Relaxed structures from a DFT study of H2O adsorbed on Mo(110) precovered with 10.7 O per nm²

They can include metastable forms and reference structures, such as a clean host or a free molecule. Learned potentials proposed many of the starting structures, and made any amorphous part.

A slab (H2Mo64O13), relaxed in rev-vdW-DF2 with the first 32 atoms held:
79
Lattice="10.9074 0 0 -3.6358 10.2836 0 0 0 22.5" pbc="T T F"
Mo 0 0 6
Mo 2.727 0 6
Mo 5.454 0 6
Mo 8.181 0 6
Mo -0.909 2.571 6
Mo 1.818 2.571 6
Mo 4.545 2.571 6
Mo 7.272 2.571 6
Mo -1.818 5.142 6
Mo 0.909 5.142 6
Mo 3.636 5.142 6
Mo 6.363 5.142 6
Mo -2.727 7.713 6
Mo 0 7.713 6
Mo 2.727 7.713 6
Mo 5.454 7.713 6
Mo 0.909 1.285 8.226
Mo 3.636 1.285 8.226
Mo 6.363 1.285 8.226
Mo 9.089 1.285 8.226
Mo 0 3.856 8.226
Mo 2.727 3.856 8.226
Mo 5.454 3.856 8.226
Mo 8.181 3.856 8.226
Mo -0.909 6.427 8.226
Mo 1.818 6.427 8.226
Mo 4.545 6.427 8.226
Mo 7.272 6.427 8.226
Mo -1.818 8.998 8.226
Mo 0.909 8.998 8.226
Mo 3.636 8.998 8.226
Mo 6.363 8.998 8.226
Mo 1.842 2.521 10.427
Mo -0.911 10.281 10.427
Mo 5.459 0.011 10.459
Mo -0.866 2.545 10.486
Mo 4.53 2.572 10.467
Mo 7.267 2.559 10.483
Mo -1.765 5.117 10.509
Mo 0.957 5.116 10.475
Mo 3.669 5.133 10.462
Mo 6.386 5.138 10.467
Mo -2.695 7.681 10.487
Mo 0.014 7.715 10.491
Mo 2.742 7.704 10.482
Mo 5.459 7.716 10.467
Mo 4.553 10.269 10.464
Mo 7.257 10.263 10.455
Mo 3.562 1.286 12.65
Mo 6.343 1.274 12.594
Mo 0.234 3.696 12.631
Mo 8.317 3.849 12.649
Mo 1.929 6.444 12.635
Mo -1.821 8.897 12.643
Mo 0.894 0.986 12.689
Mo 9.052 1.254 12.743
Mo 2.876 4.019 12.695
Mo 7.386 6.387 12.734
Mo 4.701 6.456 12.708
Mo 6.366 8.906 12.72
Mo 0.846 8.993 12.661
Mo 5.66 3.892 12.788
Mo 3.597 9.022 12.761
Mo -0.723 6.289 12.857
O 1.919 2.501 13.653
O 4.965 2.287 13.794
O 9.655 2.93 13.826
O 10.389 0.285 13.917
O 7.581 0.425 13.914
O 8.668 5.404 13.939
O 5.983 5.47 13.942
O 3.215 5.55 13.896
O 7.736 8.029 13.903
O -0.503 8.057 13.901
O 2.141 8.061 13.872
O 4.927 8.079 13.941
O 0.122 5.649 14.946
H -0.746 5.385 15.332
H 0.389 6.482 15.392

A slab (H2Mo64O13), relaxed in rev-vdW-DF2 with the first 32 atoms held:
79
Lattice="10.9074 0 0 -3.6358 10.2836 0 0 0 22.5" pbc="T T F"
Mo 0 0 6
Mo 2.727 0 6
Mo 5.454 0 6
Mo 8.181 0 6
Mo -0.909 2.571 6
Mo 1.818 2.571 6
Mo 4.545 2.571 6
Mo 7.272 2.571 6
Mo -1.818 5.142 6
Mo 0.909 5.142 6
Mo 3.636 5.142 6
Mo 6.363 5.142 6
Mo -2.727 7.713 6
Mo 0 7.713 6
Mo 2.727 7.713 6
Mo 5.454 7.713 6
Mo 0.909 1.285 8.226
Mo 3.636 1.285 8.226
Mo 6.363 1.285 8.226
Mo 9.089 1.285 8.226
Mo 0 3.856 8.226
Mo 2.727 3.856 8.226
Mo 5.454 3.856 8.226
Mo 8.181 3.856 8.226
Mo -0.909 6.427 8.226
Mo 1.818 6.427 8.226
Mo 4.545 6.427 8.226
Mo 7.272 6.427 8.226
Mo -1.818 8.998 8.226
Mo 0.909 8.998 8.226
Mo 3.636 8.998 8.226
Mo 6.363 8.998 8.226
Mo -1.807 5.141 10.441
Mo 6.347 5.121 10.449
Mo -2.691 7.664 10.442
Mo 5.479 0.007 10.46
Mo -0.893 2.553 10.475
Mo 1.826 2.566 10.5
Mo 4.54 2.577 10.472
Mo 7.292 2.553 10.472
Mo 3.648 5.127 10.46
Mo 0.906 5.15 10.469
Mo -0.012 7.72 10.464
Mo 2.73 7.705 10.472
Mo 5.503 7.683 10.489
Mo -3.572 10.247 10.472
Mo -0.872 10.272 10.476
Mo 4.601 10.254 10.49
Mo 8.169 3.73 12.625
Mo 1.807 6.44 12.558
Mo 3.788 8.999 12.643
Mo 9.283 1.129 12.749
Mo 6.479 1.249 12.716
Mo 1.014 1.279 12.689
Mo 3.79 1.317 12.719
Mo 5.456 3.772 12.722
Mo -0.041 3.863 12.716
Mo 7.247 6.125 12.676
Mo -1.023 6.383 12.704
Mo 4.5 6.398 12.745
Mo 6.603 8.858 12.666
Mo -1.657 9.126 12.714
Mo 2.698 3.881 12.764
Mo 1.136 9.052 12.766
O -2.664 7.646 13.69
O 0.439 7.463 13.775
O 5.113 8.068 13.824
O 5.088 0.334 13.943
O 7.832 0.283 13.883
O 2.323 0.377 13.919
O 9.494 2.816 13.868
O 1.265 2.898 13.892
O 4.026 2.944 13.95
O 6.831 2.889 13.897
O 5.841 5.429 13.921
O 3.014 5.577 13.92
O -0.489 5.145 14.723
H -0.975 4.457 15.229
H 0.243 5.512 15.262

A slab (H2Mo64O13), relaxed in rev-vdW-DF2 with the first 32 atoms held:
79
Lattice="10.9074 0 0 -3.6358 10.2836 0 0 0 22.5" pbc="T T F"
Mo 0 0 6
Mo 2.727 0 6
Mo 5.454 0 6
Mo 8.181 0 6
Mo -0.909 2.571 6
Mo 1.818 2.571 6
Mo 4.545 2.571 6
Mo 7.272 2.571 6
Mo -1.818 5.142 6
Mo 0.909 5.142 6
Mo 3.636 5.142 6
Mo 6.363 5.142 6
Mo -2.727 7.713 6
Mo 0 7.713 6
Mo 2.727 7.713 6
Mo 5.454 7.713 6
Mo 0.909 1.285 8.226
Mo 3.636 1.285 8.226
Mo 6.363 1.285 8.226
Mo 9.089 1.285 8.226
Mo 0 3.856 8.226
Mo 2.727 3.856 8.226
Mo 5.454 3.856 8.226
Mo 8.181 3.856 8.226
Mo -0.909 6.427 8.226
Mo 1.818 6.427 8.226
Mo 4.545 6.427 8.226
Mo 7.272 6.427 8.226
Mo -1.818 8.998 8.226
Mo 0.909 8.998 8.226
Mo 3.636 8.998 8.226
Mo 6.363 8.998 8.226
Mo 1.844 2.546 10.438
Mo 3.645 5.135 10.447
Mo 1.845 10.266 10.418
Mo 2.735 0.008 10.454
Mo -0.87 2.55 10.485
Mo 7.281 2.547 10.484
Mo 4.543 2.559 10.457
Mo -1.772 5.122 10.504
Mo 0.95 5.13 10.462
Mo 6.386 5.124 10.478
Mo -2.692 7.68 10.492
Mo 0.012 7.716 10.482
Mo 2.74 7.705 10.477
Mo 5.463 7.704 10.469
Mo -3.629 10.277 10.474
Mo 4.551 10.271 10.477
Mo 3.702 1.275 12.556
Mo 0.127 3.713 12.588
Mo 5.554 3.901 12.64
Mo 1.917 6.425 12.617
Mo -1.815 8.898 12.641
Mo 9.158 1.191 12.716
Mo 6.369 1.33 12.677
Mo 8.318 3.788 12.727
Mo 2.865 3.903 12.739
Mo 7.375 6.34 12.742
Mo 4.655 6.45 12.701
Mo 6.378 8.871 12.72
Mo 0.877 8.994 12.662
Mo 0.956 1.001 12.822
Mo 3.608 9.04 12.759
Mo -0.752 6.272 12.854
O 2.245 2.245 13.745
O 10.45 0.234 13.945
O 7.655 0.407 13.899
O 6.809 2.942 13.86
O 9.715 2.884 13.859
O 3.173 5.491 13.879
O 5.922 5.478 13.899
O -0.485 8.043 13.881
O 7.742 7.995 13.896
O 2.164 8.052 13.86
O 4.941 8.071 13.933
O 8.666 5.402 13.972
O 0.133 5.66 14.946
H -0.728 5.384 15.338
H 0.377 6.508 15.375

A slab (H2Mo64O13), relaxed in rev-vdW-DF2 with the first 32 atoms held:
79
Lattice="10.9074 0 0 -3.6358 10.2836 0 0 0 22.5" pbc="T T F"
Mo 0 0 6
Mo 2.727 0 6
Mo 5.454 0 6
Mo 8.181 0 6
Mo -0.909 2.571 6
Mo 1.818 2.571 6
Mo 4.545 2.571 6
Mo 7.272 2.571 6
Mo -1.818 5.142 6
Mo 0.909 5.142 6
Mo 3.636 5.142 6
Mo 6.363 5.142 6
Mo -2.727 7.713 6
Mo 0 7.713 6
Mo 2.727 7.713 6
Mo 5.454 7.713 6
Mo 0.909 1.285 8.226
Mo 3.636 1.285 8.226
Mo 6.363 1.285 8.226
Mo 9.089 1.285 8.226
Mo 0 3.856 8.226
Mo 2.727 3.856 8.226
Mo 5.454 3.856 8.226
Mo 8.181 3.856 8.226
Mo -0.909 6.427 8.226
Mo 1.818 6.427 8.226
Mo 4.545 6.427 8.226
Mo 7.272 6.427 8.226
Mo -1.818 8.998 8.226
Mo 0.909 8.998 8.226
Mo 3.636 8.998 8.226
Mo 6.363 8.998 8.226
Mo 0.914 5.136 10.441
Mo 6.367 5.121 10.448
Mo -2.676 7.68 10.435
Mo 2.75 0.005 10.459
Mo 7.291 2.548 10.478
Mo -0.89 2.56 10.485
Mo 1.834 2.567 10.473
Mo 4.549 2.568 10.475
Mo -1.809 5.144 10.458
Mo 3.647 5.131 10.482
Mo 0.001 7.696 10.452
Mo 2.737 7.695 10.479
Mo 5.5 7.67 10.464
Mo -3.59 10.243 10.504
Mo 4.594 10.239 10.501
Mo 1.853 10.27 10.481
Mo 8.166 3.719 12.644
Mo -0.045 3.81 12.635
Mo 1.048 9.044 12.638
Mo 6.483 1.208 12.741
Mo 9.212 1.16 12.743
Mo 1.018 1.255 12.729
Mo 3.759 1.31 12.728
Mo 5.466 3.738 12.718
Mo 7.234 6.221 12.701
Mo 4.58 6.347 12.661
Mo -0.952 6.423 12.664
Mo 1.82 6.468 12.654
Mo 6.58 8.862 12.659
Mo -1.512 9.086 12.716
Mo 2.684 3.86 12.753
Mo 3.871 8.907 12.752
O -2.578 7.633 13.703
O 2.339 8.073 13.83
O 7.819 0.232 13.93
O 10.536 0.16 13.873
O 5.053 0.319 13.902
O 2.35 0.351 13.942
O 1.249 2.947 13.896
O 4.031 2.927 13.943
O 6.809 2.852 13.914
O 9.501 2.897 13.872
O 5.862 5.441 13.913
O 3.111 5.542 13.854
O -0.574 6.152 14.938
H -0.623 5.255 15.324
H -1.279 6.683 15.366

A slab (H2Mo64O13), relaxed in rev-vdW-DF2 with the first 32 atoms held:
79
Lattice="10.9074 0 0 -3.6358 10.2836 0 0 0 22.5" pbc="T T F"
Mo 0 0 6
Mo 2.727 0 6
Mo 5.454 0 6
Mo 8.181 0 6
Mo -0.909 2.571 6
Mo 1.818 2.571 6
Mo 4.545 2.571 6
Mo 7.272 2.571 6
Mo -1.818 5.142 6
Mo 0.909 5.142 6
Mo 3.636 5.142 6
Mo 6.363 5.142 6
Mo -2.727 7.713 6
Mo 0 7.713 6
Mo 2.727 7.713 6
Mo 5.454 7.713 6
Mo 0.909 1.285 8.226
Mo 3.636 1.285 8.226
Mo 6.363 1.285 8.226
Mo 9.089 1.285 8.226
Mo 0 3.856 8.226
Mo 2.727 3.856 8.226
Mo 5.454 3.856 8.226
Mo 8.181 3.856 8.226
Mo -0.909 6.427 8.226
Mo 1.818 6.427 8.226
Mo 4.545 6.427 8.226
Mo 7.272 6.427 8.226
Mo -1.818 8.998 8.226
Mo 0.909 8.998 8.226
Mo 3.636 8.998 8.226
Mo 6.363 8.998 8.226
Mo 0.002 0.001 10.433
Mo -0.898 10.282 10.433
Mo 1.843 10.263 10.419
Mo 4.533 10.276 10.449
Mo -0.891 2.526 10.465
Mo 4.538 2.55 10.472
Mo 7.297 2.543 10.482
Mo 1.831 2.551 10.507
Mo -1.777 5.123 10.488
Mo 0.935 5.124 10.48
Mo 3.643 5.138 10.476
Mo 6.399 5.122 10.489
Mo -2.71 7.711 10.488
Mo 0.018 7.712 10.474
Mo 2.735 7.705 10.458
Mo 5.464 7.709 10.476
Mo 3.722 1.227 12.614
Mo 5.554 3.886 12.633
Mo 0.827 8.94 12.623
Mo 6.332 8.942 12.637
Mo 9.169 1.119 12.741
Mo 0.977 1.221 12.678
Mo 6.385 1.29 12.679
Mo 0.129 3.878 12.7
Mo -0.836 6.346 12.732
Mo 7.352 6.34 12.736
Mo 1.906 6.387 12.714
Mo 4.623 6.43 12.728
Mo -1.893 8.956 12.657
Mo 3.572 8.979 12.716
Mo 8.384 3.841 12.754
Mo 2.981 3.87 12.846
O 2.391 2.217 13.816
O -0.454 2.256 13.818
O 6.901 2.943 13.829
O 7.711 0.357 13.89
O 0.508 5.405 13.92
O 5.906 5.447 13.906
O 7.631 8.046 13.865
O -0.562 8.066 13.854
O 2.132 8.107 13.902
O 4.949 8.084 13.884
O 8.667 5.434 13.956
O 3.225 5.474 13.953
O 5.005 1.054 14.702
H 5.248 0.252 15.211
H 5.22 1.842 15.246

A slab (H2Mo64O13), relaxed in rev-vdW-DF2 with the first 32 atoms held:
79
Lattice="10.9074 0 0 -3.6358 10.2836 0 0 0 22.5" pbc="T T F"
Mo 0 0 6
Mo 2.727 0 6
Mo 5.454 0 6
Mo 8.181 0 6
Mo -0.909 2.571 6
Mo 1.818 2.571 6
Mo 4.545 2.571 6
Mo 7.272 2.571 6
Mo -1.818 5.142 6
Mo 0.909 5.142 6
Mo 3.636 5.142 6
Mo 6.363 5.142 6
Mo -2.727 7.713 6
Mo 0 7.713 6
Mo 2.727 7.713 6
Mo 5.454 7.713 6
Mo 0.909 1.285 8.226
Mo 3.636 1.285 8.226
Mo 6.363 1.285 8.226
Mo 9.089 1.285 8.226
Mo 0 3.856 8.226
Mo 2.727 3.856 8.226
Mo 5.454 3.856 8.226
Mo 8.181 3.856 8.226
Mo -0.909 6.427 8.226
Mo 1.818 6.427 8.226
Mo 4.545 6.427 8.226
Mo 7.272 6.427 8.226
Mo -1.818 8.998 8.226
Mo 0.909 8.998 8.226
Mo 3.636 8.998 8.226
Mo 6.363 8.998 8.226
Mo 1.844 2.554 10.44
Mo 7.295 2.553 10.446
Mo 0.921 5.119 10.446
Mo -0.891 2.563 10.454
Mo 4.572 2.562 10.469
Mo -1.795 5.123 10.505
Mo 3.669 5.119 10.48
Mo 6.391 5.114 10.465
Mo -2.679 7.678 10.494
Mo 0.006 7.705 10.473
Mo 2.746 7.703 10.466
Mo 5.491 7.693 10.451
Mo -3.62 10.274 10.498
Mo -0.884 10.273 10.473
Mo 1.841 10.281 10.495
Mo 4.557 10.261 10.458
Mo 1.948 6.453 12.581
Mo 0.946 1.219 12.662
Mo 6.398 1.205 12.667
Mo 3.641 1.282 12.745
Mo 9.072 1.255 12.741
Mo 0.157 3.75 12.668
Mo 5.62 3.726 12.721
Mo 8.267 3.816 12.659
Mo 2.773 3.857 12.664
Mo 4.659 6.378 12.662
Mo -1.687 8.934 12.727
Mo 3.788 8.886 12.72
Mo 0.979 8.951 12.726
Mo 6.447 8.951 12.667
Mo -0.755 6.355 12.814
Mo 7.32 6.4 12.754
O 10.45 0.296 13.846
O 3.185 5.479 13.823
O 5.018 0.337 13.878
O 7.713 0.266 13.889
O 2.225 0.352 13.903
O 4.103 2.931 13.871
O 9.603 2.886 13.856
O 5.921 5.426 13.881
O 8.659 5.415 13.907
O 2.329 8.002 13.877
O 7.723 8.037 13.893
O -0.415 8.005 13.956
O 0.133 5.142 14.674
H -0.688 5.013 15.207
H 0.881 5.421 15.241
